Relaxed structures from a DFT study of NH2 adsorbed on Si(100)-(2×1), with one NH2 and one H on each dimer, and every NH2 on the same side of the row

They can include metastable forms and reference structures, such as a clean host or a free molecule. Learned potentials proposed many of the starting structures, and made any amorphous part.

A slab (H30N5Si56, net moment 1 μB), relaxed in r2SCAN+rVV10 with the first 32 atoms held:
91
Lattice="10.8715 0 0 0 10.8715 0 0 0 28" pbc="T T F"
H 0.806 0.806 5.006
H 6.239 0.804 5
H 1.912 1.912 5.006
H 7.35 1.914 5
H 3.524 3.524 5.006
H 8.957 3.522 5
H 4.63 4.63 5.006
H 10.068 4.632 5
H 0.804 6.239 5
H 6.242 6.242 5.006
H 7.348 7.348 5.006
H 1.914 7.35 5
H 3.522 8.957 5
H 8.959 8.959 5.006
H 4.632 10.068 5
H 10.066 10.066 5.006
Si 0 0 5.928
Si 5.436 0 5.928
Si 2.718 2.718 5.928
Si 8.154 2.718 5.928
Si 0 5.436 5.928
Si 5.436 5.436 5.928
Si 2.718 8.154 5.928
Si 8.154 8.154 5.928
Si 4.077 1.359 7.287
Si 9.513 1.359 7.287
Si 1.359 4.077 7.287
Si 6.795 4.077 7.287
Si 4.077 6.795 7.287
Si 9.513 6.795 7.287
Si 1.359 9.513 7.287
Si 6.795 9.513 7.287
Si 8.129 0.025 8.646
Si 5.46 2.696 8.649
Si 10.862 2.735 8.642
Si 8.161 5.419 8.641
Si 2.695 5.461 8.646
Si 0.022 8.134 8.644
Si 5.42 8.162 8.645
Si 2.74 10.856 8.637
Si 1.381 1.367 9.937
Si 4.079 4.083 9.925
Si 9.511 9.514 9.922
Si 9.504 4.072 10.044
Si 6.777 6.774 9.954
Si 6.792 1.357 10.09
Si 1.362 6.803 10.083
Si 4.083 9.517 10.05
Si 0.005 0.006 11.236
Si 8.148 8.154 11.242
Si 2.756 2.724 11.266
Si 5.41 5.412 11.299
Si 10.842 5.433 11.437
Si 8.171 2.724 11.465
Si 2.729 8.186 11.46
Si 5.426 10.85 11.472
Si 9.597 1.293 12.726
Si 1.388 4.002 12.675
Si 4.158 6.793 12.745
Si 9.442 6.86 12.712
Si 6.887 9.455 12.741
Si 1.297 9.599 12.72
Si 4.032 1.423 12.75
Si 6.738 4.123 12.751
Si 2.984 5.156 13.89
Si 7.665 5.93 13.945
Si 10.387 8.642 13.921
Si 2.21 0.52 13.951
Si 0.509 2.24 13.966
Si 5.989 7.666 13.991
Si 8.707 10.369 13.974
Si 5.525 2.642 14.124
H 6.537 1.585 14.469
H 8.057 5.577 15.348
H 10.762 8.262 15.321
H 2.566 0.135 15.356
N 2.535 5.476 15.522
N 0.184 2.799 15.596
H 10.38 3.554 15.643
N 5.083 3.205 15.7
N 5.74 8.129 15.654
N 8.488 10.807 15.65
H 7.89 0.738 15.808
H 4.311 3.846 15.828
H 5.131 8.914 15.842
H 1.821 4.922 15.974
H 2.763 6.323 16.016
H 10.748 2.072 16.232
H 8.178 10.05 16.249
H 5.577 7.394 16.328
H 5.107 2.526 16.448

A slab (H30N5Si56, net moment 1 μB), relaxed in r2SCAN+rVV10 with the first 32 atoms held:
91
Lattice="10.8715 0 0 0 10.8715 0 0 0 28" pbc="T T F"
H 0.806 0.806 5.006
H 6.239 0.804 5
H 1.912 1.912 5.006
H 7.35 1.914 5
H 3.524 3.524 5.006
H 8.957 3.522 5
H 4.63 4.63 5.006
H 10.068 4.632 5
H 0.804 6.239 5
H 6.242 6.242 5.006
H 7.348 7.348 5.006
H 1.914 7.35 5
H 3.522 8.957 5
H 8.959 8.959 5.006
H 4.632 10.068 5
H 10.066 10.066 5.006
Si 0 0 5.928
Si 5.436 0 5.928
Si 2.718 2.718 5.928
Si 8.154 2.718 5.928
Si 0 5.436 5.928
Si 5.436 5.436 5.928
Si 2.718 8.154 5.928
Si 8.154 8.154 5.928
Si 4.077 1.359 7.287
Si 9.513 1.359 7.287
Si 1.359 4.077 7.287
Si 6.795 4.077 7.287
Si 4.077 6.795 7.287
Si 9.513 6.795 7.287
Si 1.359 9.513 7.287
Si 6.795 9.513 7.287
Si 8.145 0.019 8.638
Si 5.447 2.702 8.636
Si 10.846 2.743 8.643
Si 2.7 5.447 8.638
Si 8.172 5.415 8.64
Si 0.021 8.143 8.636
Si 5.414 8.175 8.644
Si 2.741 10.847 8.64
Si 1.358 1.357 9.917
Si 4.071 4.069 9.942
Si 6.792 6.791 9.926
Si 9.527 9.523 9.94
Si 6.797 1.364 10.046
Si 1.36 6.796 10.049
Si 9.508 4.082 10.083
Si 4.073 9.51 10.082
Si 2.704 2.693 11.248
Si 5.428 5.439 11.244
Si 8.163 8.149 11.225
Si 0.022 0.019 11.261
Si 5.474 10.863 11.439
Si 8.121 2.726 11.457
Si 10.866 5.47 11.451
Si 2.729 8.111 11.457
Si 9.521 1.279 12.701
Si 4.079 1.437 12.688
Si 1.446 4.068 12.68
Si 6.719 4.163 12.732
Si 4.161 6.722 12.747
Si 9.436 6.874 12.73
Si 6.885 9.438 12.7
Si 1.278 9.51 12.698
Si 2.544 0.178 13.886
Si 0.191 2.541 13.899
Si 4.93 3.241 13.943
Si 7.643 5.955 13.94
Si 3.213 4.933 13.967
Si 5.959 7.679 13.954
Si 10.339 8.667 13.952
Si 8.634 10.381 13.968
H 1.377 1.341 14.109
H 5.303 2.839 15.344
H 8.015 5.58 15.342
H 10.744 8.286 15.348
N 3.103 10.512 15.43
N 10.59 3.058 15.452
N 8.252 0.045 15.592
H 7.693 0.891 15.617
N 2.645 5.205 15.609
N 5.666 8.22 15.596
H 1.96 5.947 15.706
H 4.914 8.899 15.675
H 3.648 0.279 15.993
H 9.994 2.489 16.034
H 0.322 3.674 15.98
H 2.476 9.969 16.009
H 7.774 10.215 16.147
H 3.36 5.338 16.313
H 5.53 7.494 16.288

A slab (H30N5Si56, net moment 1 μB), relaxed in r2SCAN+rVV10 with the first 32 atoms held:
91
Lattice="10.8715 0 0 0 10.8715 0 0 0 28" pbc="T T F"
H 0.806 0.806 5.006
H 6.239 0.804 5
H 1.912 1.912 5.006
H 7.35 1.914 5
H 3.524 3.524 5.006
H 8.957 3.522 5
H 4.63 4.63 5.006
H 10.068 4.632 5
H 0.804 6.239 5
H 6.242 6.242 5.006
H 7.348 7.348 5.006
H 1.914 7.35 5
H 3.522 8.957 5
H 8.959 8.959 5.006
H 4.632 10.068 5
H 10.066 10.066 5.006
Si 0 0 5.928
Si 5.436 0 5.928
Si 2.718 2.718 5.928
Si 8.154 2.718 5.928
Si 0 5.436 5.928
Si 5.436 5.436 5.928
Si 2.718 8.154 5.928
Si 8.154 8.154 5.928
Si 4.077 1.359 7.287
Si 9.513 1.359 7.287
Si 1.359 4.077 7.287
Si 6.795 4.077 7.287
Si 4.077 6.795 7.287
Si 9.513 6.795 7.287
Si 1.359 9.513 7.287
Si 6.795 9.513 7.287
Si 8.134 0.021 8.643
Si 5.464 2.692 8.637
Si 10.854 2.74 8.643
Si 8.169 5.414 8.638
Si 2.693 5.462 8.639
Si 0.02 8.136 8.641
Si 5.414 8.171 8.641
Si 2.736 10.856 8.638
Si 1.363 1.363 9.928
Si 4.081 4.077 9.889
Si 6.788 6.786 9.925
Si 9.516 9.516 9.916
Si 4.075 9.518 10.047
Si 6.802 1.361 10.073
Si 9.508 4.077 10.05
Si 1.355 6.8 10.069
Si 10.865 0.009 11.237
Si 2.746 2.727 11.216
Si 5.42 5.415 11.227
Si 8.158 8.148 11.219
Si 10.848 5.44 11.443
Si 2.712 8.181 11.445
Si 5.451 10.846 11.445
Si 8.186 2.704 11.461
Si 9.586 1.277 12.744
Si 3.996 1.39 12.673
Si 1.394 3.978 12.652
Si 6.767 4.169 12.679
Si 4.17 6.77 12.67
Si 9.445 6.873 12.706
Si 6.871 9.424 12.697
Si 1.277 9.582 12.708
Si 2.209 0.498 13.908
Si 0.526 2.211 13.937
Si 5.244 2.914 13.91
Si 2.847 5.301 13.888
Si 7.654 5.96 13.914
Si 5.943 7.65 13.939
Si 10.359 8.666 13.918
Si 8.636 10.344 13.943
N 4.046 4.097 14.772
H 5.87 2.287 15.121
N 2.068 6.057 15.218
H 2.608 0.135 15.312
H 8.024 5.558 15.313
H 10.721 8.302 15.328
H 3.438 3.539 15.381
H 4.589 4.694 15.405
H 2.235 7.027 15.438
H 1.143 5.772 15.5
N 0.322 2.748 15.6
N 5.441 7.945 15.591
N 8.113 10.595 15.598
H 7.301 0.317 15.716
H 4.623 8.536 15.689
H 10.448 3.416 15.759
H 6.172 8.329 16.18
H 8.823 0.011 16.26
H 0.25 2.018 16.297

A slab (H28N4Si56), relaxed in r2SCAN+rVV10 with the first 32 atoms held:
88
Lattice="10.8715 0 0 0 10.8715 0 0 0 28" pbc="T T F"
H 0.806 0.806 5.006
H 6.239 0.804 5
H 1.912 1.912 5.006
H 7.35 1.914 5
H 3.524 3.524 5.006
H 8.957 3.522 5
H 4.63 4.63 5.006
H 10.068 4.632 5
H 0.804 6.239 5
H 6.242 6.242 5.006
H 7.348 7.348 5.006
H 1.914 7.35 5
H 3.522 8.957 5
H 8.959 8.959 5.006
H 4.632 10.068 5
H 10.066 10.066 5.006
Si 0 0 5.928
Si 5.436 0 5.928
Si 2.718 2.718 5.928
Si 8.154 2.718 5.928
Si 0 5.436 5.928
Si 5.436 5.436 5.928
Si 2.718 8.154 5.928
Si 8.154 8.154 5.928
Si 4.077 1.359 7.287
Si 9.513 1.359 7.287
Si 1.359 4.077 7.287
Si 6.795 4.077 7.287
Si 4.077 6.795 7.287
Si 9.513 6.795 7.287
Si 1.359 9.513 7.287
Si 6.795 9.513 7.287
Si 8.131 0.024 8.645
Si 5.462 2.695 8.642
Si 10.849 2.741 8.644
Si 8.176 5.412 8.643
Si 2.695 5.459 8.644
Si 0.021 8.135 8.644
Si 5.412 8.176 8.643
Si 2.737 10.85 8.644
Si 1.354 1.357 9.923
Si 4.08 4.076 9.915
Si 6.795 6.793 9.917
Si 9.514 9.517 9.925
Si 6.799 1.362 10.084
Si 9.51 4.074 10.082
Si 1.357 6.797 10.081
Si 4.075 9.513 10.079
Si 2.727 2.71 11.23
Si 5.443 5.428 11.236
Si 8.158 8.147 11.233
Si 10.867 0.005 11.253
Si 8.166 2.709 11.49
Si 0 5.433 11.476
Si 2.72 8.153 11.48
Si 5.442 10.865 11.474
Si 4.017 1.429 12.721
Si 1.441 4.002 12.707
Si 6.728 4.143 12.725
Si 4.148 6.712 12.718
Si 9.441 6.862 12.728
Si 6.861 9.423 12.716
Si 1.286 9.582 12.731
Si 9.586 1.282 12.763
Si 2.219 0.508 13.935
Si 4.921 3.235 13.928
Si 7.641 5.946 13.94
Si 10.365 8.655 13.944
Si 0.53 2.233 13.968
Si 3.197 4.949 13.96
Si 5.916 7.642 13.964
Si 8.636 10.338 13.967
H 2.591 0.137 15.34
H 5.3 2.851 15.328
H 8.02 5.569 15.34
H 10.731 8.29 15.348
N 2.654 5.466 15.52
N 0.296 2.769 15.617
N 5.392 7.964 15.598
N 8.113 10.578 15.619
H 4.517 8.466 15.681
H 7.343 0.347 15.762
H 10.486 3.504 15.76
H 2.113 4.797 16.053
H 3.326 5.941 16.11
H 6.08 8.41 16.193
H 0.167 2.058 16.325
H 8.826 10.757 16.312
